Relaxed structures from a DFT study of the fcc Cu(111) / Sc-terminated C15 Al2Sc(111) junction

They can include metastable forms and reference structures, such as a clean host or a free molecule. Learned potentials proposed many of the starting structures, and made any amorphous part.

The stack (Al9Cu19Sc6), relaxed in r2SCAN under constraints:
34
Lattice="5.2002 0 0 -2.6001 4.5035 0 0 0 33" pbc="T T F"
Cu 0 1.501 6.5
Cu 2.6 1.501 6.5
Cu -1.3 3.753 6.5
Cu 1.3 3.753 6.5
Cu 1.3 0.751 8.522
Cu 3.9 0.751 8.522
Cu 0 3.002 8.522
Cu 2.6 3.002 8.522
Cu 1.299 2.246 10.536
Cu -2.598 4.501 10.537
Cu -0.004 4.501 10.536
Cu 3.899 2.247 10.551
Cu 1.298 3.749 12.544
Cu 0.027 1.481 12.575
Cu 2.57 1.481 12.575
Cu -1.302 3.778 12.574
Cu 3.897 0.789 14.541
Cu -0.035 2.982 14.541
Cu 2.629 2.982 14.54
Sc 1.297 0.746 15.724
Al 1.297 3.756 16.42
Sc 3.897 2.246 17.053
Al 1.297 2.252 18.662
Al 0 4.497 18.66
Al 2.594 4.497 18.66
Sc 3.898 2.246 20.303
Al 1.298 0.743 20.873
Sc 1.298 3.747 21.44
Al -0.001 1.494 23.096
Al 2.599 1.494 23.096
Al -1.301 3.746 23.096
Sc 1.299 3.746 24.744
Al 3.899 2.245 25.307
Sc 1.299 0.744 25.87

The stack (Al9Cu19Sc6), relaxed in r2SCAN under constraints:
34
Lattice="5.2002 0 0 -2.6001 4.5035 0 0 0 33" pbc="T T F"
Cu 0 1.501 6.5
Cu 2.6 1.501 6.5
Cu -1.3 3.753 6.5
Cu 1.3 3.753 6.5
Cu 1.3 0.751 8.522
Cu 3.9 0.751 8.522
Cu 0 3.002 8.522
Cu 2.6 3.002 8.522
Cu -1.296 2.25 10.534
Cu 1.294 2.25 10.534
Cu -0.001 4.495 10.534
Cu 2.599 4.499 10.558
Cu 2.598 1.497 12.52
Cu -0.002 1.526 12.585
Cu -1.276 3.734 12.585
Cu 1.273 3.734 12.585
Cu 1.34 0.775 14.538
Cu 3.854 0.775 14.538
Cu 2.597 2.95 14.538
Sc -0.004 3.005 15.711
Al 2.597 4.499 16.413
Sc 2.597 1.504 17.06
Al -0.004 1.496 18.662
Al -1.307 3.755 18.66
Al 1.3 3.754 18.66
Sc 2.596 1.499 20.302
Al -0.004 3.002 20.873
Sc 2.597 4.501 21.442
Al 1.297 2.247 23.097
Al 3.897 2.247 23.097
Al -0.003 4.499 23.097
Sc 2.597 4.499 24.744
Al 2.597 1.497 25.307
Sc -0.003 2.998 25.87

The stack (Al9Cu19Sc6), relaxed in r2SCAN under constraints:
34
Lattice="5.2002 0 0 -2.6001 4.5035 0 0 0 33" pbc="T T F"
Cu 0 1.501 6.5
Cu 2.6 1.501 6.5
Cu -1.3 3.753 6.5
Cu 1.3 3.753 6.5
Cu 1.3 0.751 8.522
Cu 3.9 0.751 8.522
Cu 0 3.002 8.522
Cu 2.6 3.002 8.522
Cu 1.303 2.25 10.538
Cu 3.896 2.25 10.538
Cu 0 4.5 10.538
Cu 2.6 4.493 10.539
Cu -0.001 1.498 12.527
Cu 2.599 1.474 12.583
Cu -1.278 3.763 12.587
Cu 1.276 3.762 12.586
Cu -0.001 0.041 14.546
Cu -1.259 2.216 14.545
Cu 1.256 2.216 14.545
Sc -0.002 4.489 15.719
Al 2.599 2.994 16.419
Sc -0.001 1.485 17.063
Al 2.599 1.492 18.664
Al -1.305 3.737 18.662
Al 1.302 3.737 18.662
Sc -0.001 1.487 20.302
Al -0.001 4.488 20.873
Sc 2.599 2.988 21.443
Al 1.299 0.737 23.095
Al 3.899 0.737 23.095
Al -0.001 2.988 23.095
Sc 2.599 2.988 24.743
Al -0.001 1.487 25.306
Sc -0.001 4.49 25.869

The stack (Al9Cu19Sc6), relaxed in r2SCAN under constraints:
34
Lattice="5.2002 0 0 -2.6001 4.5035 0 0 0 33" pbc="T T F"
Cu 0 1.501 6.5
Cu 2.6 1.501 6.5
Cu -1.3 3.753 6.5
Cu 1.3 3.753 6.5
Cu 1.3 0.751 8.522
Cu 3.9 0.751 8.522
Cu 0 3.002 8.522
Cu 2.6 3.002 8.522
Cu 2.607 0 10.534
Cu 5.198 0.002 10.533
Cu -1.297 2.245 10.533
Cu 1.306 2.252 10.557
Cu -1.297 3.752 12.517
Cu -0.015 1.49 12.579
Cu 2.634 1.486 12.584
Cu 1.306 3.785 12.583
Cu 1.302 0.702 14.533
Cu -0.041 3.032 14.533
Cu 2.646 3.031 14.535
Sc 3.901 0.757 15.706
Al 1.3 2.25 16.407
Sc -1.301 3.759 17.052
Al 0.001 1.507 18.651
Al 2.595 1.507 18.651
Al 1.298 3.752 18.653
Sc -1.303 3.756 20.291
Al 3.897 0.755 20.862
Sc 1.296 2.255 21.432
Al 2.595 0.002 23.085
Al 5.195 0.002 23.085
Al 3.895 2.254 23.085
Sc 1.295 2.254 24.733
Al -1.305 3.755 25.296
Sc 3.895 0.753 25.859

The stack (Al9Cu19Sc6, net moment 1.7 μB), relaxed in r2SCAN under constraints:
34
Lattice="5.2002 0 0 -2.6001 4.5035 0 0 0 33" pbc="T T F"
Cu 0 1.501 6.5
Cu 2.6 1.501 6.5
Cu -1.3 3.753 6.5
Cu 1.3 3.753 6.5
Cu 1.3 0.751 8.522
Cu 3.9 0.751 8.522
Cu 0 3.002 8.522
Cu 2.6 3.002 8.522
Cu -1.296 2.249 10.534
Cu 1.295 2.249 10.534
Cu -0.001 4.494 10.534
Cu 2.6 4.498 10.557
Cu 2.599 1.494 12.519
Cu -0.001 1.523 12.583
Cu -1.275 3.732 12.584
Cu 1.274 3.732 12.583
Cu 1.341 0.772 14.536
Cu 3.856 0.772 14.536
Cu 2.598 2.947 14.536
Sc -0.002 3 15.703
Al 2.597 4.494 16.413
Sc 2.598 1.499 17.054
Al -0.001 1.492 18.659
Al -1.304 3.749 18.654
Al 1.302 3.751 18.657
Sc 2.598 1.497 20.293
Al -0.003 2.999 20.869
Sc 2.597 4.5 21.439
Al 1.297 2.247 23.097
Al 3.897 2.247 23.097
Al -0.003 4.499 23.097
Sc 2.597 4.499 24.744
Al 2.597 1.497 25.307
Sc -0.003 2.998 25.87

The stack (Al9Cu19Sc6, net moment 1.7 μB), relaxed in r2SCAN under constraints:
34
Lattice="5.2002 0 0 -2.6001 4.5035 0 0 0 33" pbc="T T F"
Cu 0 1.501 6.5
Cu 2.6 1.501 6.5
Cu -1.3 3.753 6.5
Cu 1.3 3.753 6.5
Cu 1.3 0.751 8.522
Cu 3.9 0.751 8.522
Cu 0 3.002 8.522
Cu 2.6 3.002 8.522
Cu 1.3 2.246 10.536
Cu -2.597 4.501 10.536
Cu -0.003 4.501 10.536
Cu 3.9 2.246 10.55
Cu 1.3 3.749 12.543
Cu 0.028 1.48 12.574
Cu 2.572 1.481 12.574
Cu -1.3 3.777 12.573
Cu 3.9 0.788 14.539
Cu -0.032 2.982 14.539
Cu 2.632 2.982 14.539
Sc 1.3 0.746 15.715
Al 1.3 3.755 16.42
Sc 3.901 2.246 17.047
Al 1.3 2.252 18.659
Al 0.004 4.499 18.656
Al 2.599 4.497 18.655
Sc 3.9 2.247 20.295
Al 1.3 0.744 20.869
Sc 1.3 3.746 21.437
Al -0.001 1.494 23.096
Al 2.599 1.494 23.096
Al -1.301 3.746 23.096
Sc 1.299 3.746 24.744
Al 3.899 2.245 25.307
Sc 1.299 0.744 25.87

One of the parted halves (Cu20), relaxed in r2SCAN with the first 8 atoms held:
20
Lattice="5.2002 0 0 -2.6001 4.5035 0 0 0 33" pbc="T T F"
Cu 0 1.501 6.5
Cu 2.6 1.501 6.5
Cu -1.3 3.753 6.5
Cu 1.3 3.753 6.5
Cu 1.3 0.751 8.522
Cu 3.9 0.751 8.522
Cu 0 3.002 8.522
Cu 2.6 3.002 8.522
Cu 0 0.002 10.542
Cu 2.6 0.001 10.542
Cu -1.301 2.253 10.542
Cu 1.301 2.254 10.542
Cu -0.001 1.504 12.563
Cu 2.598 1.504 12.562
Cu -1.3 3.755 12.563
Cu 1.3 3.756 12.563
Cu 1.3 0.76 14.559
Cu 3.9 0.759 14.56
Cu -0.001 3.011 14.559
Cu 2.6 3.011 14.56

One of the parted halves (Al9Sc6), relaxed in r2SCAN with the first 6 atoms held:
15
Lattice="5.2002 0 0 -2.6001 4.5035 0 0 0 33" pbc="T T F"
Al 1.297 2.247 23.097
Al 3.897 2.247 23.097
Al -0.003 4.499 23.097
Sc 2.597 4.499 24.744
Al 2.597 1.497 25.307
Sc -0.003 2.998 25.87
Sc -0.005 2.998 16.058
Al 2.597 4.5 16.251
Sc 2.595 1.5 17.129
Al -0.004 1.49 18.646
Al -1.312 3.754 18.645
Al 1.303 3.755 18.645
Sc 2.598 1.498 20.333
Al -0.001 2.999 20.877
Sc 2.598 4.501 21.439

One of the parted halves (Al9Sc6, net moment 0.1 μB), relaxed in r2SCAN with the first 6 atoms held:
15
Lattice="5.2002 0 0 -2.6001 4.5035 0 0 0 33" pbc="T T F"
Al 1.297 2.247 23.097
Al 3.897 2.247 23.097
Al -0.003 4.499 23.097
Sc 2.597 4.499 24.744
Al 2.597 1.497 25.307
Sc -0.003 2.998 25.87
Sc -0.005 2.997 16.027
Al 2.595 4.499 16.257
Sc 2.595 1.499 17.102
Al -0.004 1.489 18.632
Al -1.311 3.753 18.631
Al 1.304 3.753 18.632
Sc 2.597 1.497 20.315
Al -0.003 2.998 20.867
Sc 2.597 4.5 21.436
